Relaxed surfaces of InMgCl3 (R-3)

Miller indices refer to the conventional cell with roughly a = 6.4 Å, c = 22.2 Å. A slab's termination, or an adsorbate's site, needn't be the most stable one. Unless it was free, the lattice is the bulk crystal's, which may come from another functional.

A (0001) slab (12 Cl, 4 In and 4 Mg atoms), relaxed in r2SCAN+rVV10:
20
Lattice="6.414 0 0 -3.207 5.5547 0 0 0 28.2432" pbc="T T F"
In 0 0 7.233
Cl 2.307 0 8.864
Cl -1.153 1.997 8.864
Cl 2.054 3.557 8.864
Mg 3.207 1.852 10.278
Mg 0 3.703 10.276
Cl 4.091 0.001 11.698
Cl 1.162 2.011 11.698
Cl 4.367 3.543 11.698
In 0 0 13.387
In 0 3.703 14.856
Cl 2.047 0.161 16.545
Cl 5.252 1.692 16.545
Cl 2.323 3.702 16.545
Mg 0 0 17.967
Mg 3.207 1.852 17.966
Cl 4.36 0.146 19.379
Cl 1.153 1.706 19.379
Cl 4.107 3.703 19.379
In 0 3.703 21.01

A (11-26) slab (30 Cl, 10 In and 10 Mg atoms), relaxed in r2SCAN+rVV10 with the first 22 atoms held:
50
Lattice="10.6705 0 0 -3.8555 10.419 0 0 0 28.1745" pbc="T T F"
Mg 7.01 0.62 11.626
Mg 5.724 4.092 11.625
In 2.2 0.814 12.093
Cl 3.422 3.404 12.289
Cl 0.956 10.059 12.292
Cl 2.026 6.676 12.496
Cl 6.852 2.533 13.217
Cl 5.457 5.804 13.424
Cl 4.067 9.568 13.42
In 6.679 8.394 13.619
Mg 3.155 5.116 14.088
Mg 1.868 8.589 14.087
In -1.656 5.31 14.555
Cl 0.956 4.136 14.754
Cl -0.434 7.9 14.75
Cl 2.026 0.753 14.958
Cl 2.997 7.029 15.678
Cl 4.067 3.646 15.882
Cl 1.601 10.301 15.886
In 6.679 2.471 16.081
Mg 1.868 2.666 16.548
Mg -0.701 9.612 16.549
In 6.657 2.443 7.174
Cl 6 8.127 7.563
Cl 9.252 1.356 7.676
Cl 7.927 4.961 7.691
Mg 6.823 6.531 9.184
Mg 5.577 9.872 9.185
In -0.738 3.651 9.501
In 2.091 6.698 9.701
Cl 4.727 5.524 9.81
Cl 3.323 9.295 9.804
Cl 6.035 2.233 9.99
Cl 7.106 8.529 10.6
Cl 9.38 1.179 11.043
Cl 7.916 5.2 11.06
Cl -0.501 2.106 17.131
Cl -2.892 8.504 17.115
Cl 8.588 5.175 17.574
Cl 2.843 1.052 18.185
Cl 1.7 4.409 18.37
Cl 0.296 8.181 18.364
In 2.932 7.007 18.473
In 5.761 10.053 18.674
Mg -0.553 3.833 18.989
Mg -1.8 7.174 18.99
Cl -0.373 1.93 20.498
Cl -2.904 8.743 20.483
Cl -0.977 5.578 20.612
In 2.222 0.843 21

A (2-1-16) slab (30 Cl, 10 In and 10 Mg atoms), relaxed in r2SCAN+rVV10 with the first 26 atoms held:
50
Lattice="10.6705 0 0 -3.8555 10.419 0 0 0 28.1745" pbc="T T F"
Cl 2.497 1.09 11.605
Mg 0.195 2.046 11.625
Mg -1.091 5.519 11.626
Cl 7.277 6.475 11.646
Cl 0.037 7.747 11.609
Cl 5.882 10.237 11.642
Cl 8.667 3.21 11.85
In 3.719 5.325 12.093
In 6.055 8.164 13.619
Cl 1.108 10.278 13.863
Mg 2.764 1.023 14.088
Cl 0.462 1.979 14.108
Cl 3.893 3.251 14.07
Cl -0.933 5.741 14.104
Cl 2.497 7.013 14.067
Mg 0.195 7.969 14.087
Cl -2.004 9.133 14.311
In 7.575 0.829 14.555
In -0.76 3.667 16.081
Cl 4.963 5.782 16.325
Cl 6.353 2.517 16.529
Mg 4.051 3.473 16.548
Mg 2.764 6.946 16.549
Cl 3.893 9.174 16.532
Cl 2.922 1.245 16.566
Cl 0.462 7.902 16.569
In 8.756 3.245 7.533
Cl 7.542 0.755 8.731
Cl 6.206 4.375 8.719
Cl -2.787 8.851 8.655
Cl 0.106 1.774 9.118
Cl -1.336 5.681 9.118
Cl 4.861 7.731 9.162
Mg 7.016 6.608 9.271
Mg 5.75 9.989 9.268
In -0.154 9.781 9.641
In 6.123 2.328 10.716
Cl 1.106 4.358 11.426
Cl 1.854 4.634 16.748
In 7.507 6.665 17.459
In -0.742 9.63 18.533
Mg 6.614 2.385 18.903
Mg 4.025 9.422 18.906
Cl 8.769 1.261 19.013
Cl 4.296 3.311 19.056
Cl 2.853 7.218 19.057
Cl 6.088 8.237 19.444
Cl 5.746 0.141 19.519
Cl 7.424 4.618 19.456
In 4.874 5.747 20.641

A (0001) slab (18 Cl, 6 In and 6 Mg atoms), relaxed in r2SCAN+rVV10 with the first 12 atoms held:
30
Lattice="6.414 0 0 -3.207 5.5547 0 0 0 35.9248" pbc="T T F"
In 0 0 13.392
In 0 3.703 14.852
Cl 2.051 0.156 16.546
Cl 5.253 1.698 16.546
Cl 2.317 3.7 16.546
Mg 0 0 17.963
Mg 3.207 1.852 17.962
Cl 4.368 0.153 19.379
Cl 1.156 1.696 19.379
Cl 4.098 3.706 19.379
In 0 3.703 21.073
In 3.207 1.852 22.533
In 0 0 7.233
Cl 2.307 0 8.864
Cl -1.153 1.997 8.864
Cl 2.054 3.557 8.864
Mg 3.207 1.852 10.278
Mg 0 3.703 10.276
Cl 4.091 0.001 11.698
Cl 1.162 2.011 11.698
Cl 4.367 3.543 11.698
Cl -0.884 1.85 24.227
Cl 2.047 3.864 24.227
Cl -1.162 5.396 24.227
Mg 0 0 25.647
Mg 0 3.703 25.649
Cl 0.9 1.851 27.061
Cl -2.054 3.849 27.061
Cl 1.153 5.409 27.061
In 3.207 1.852 28.692
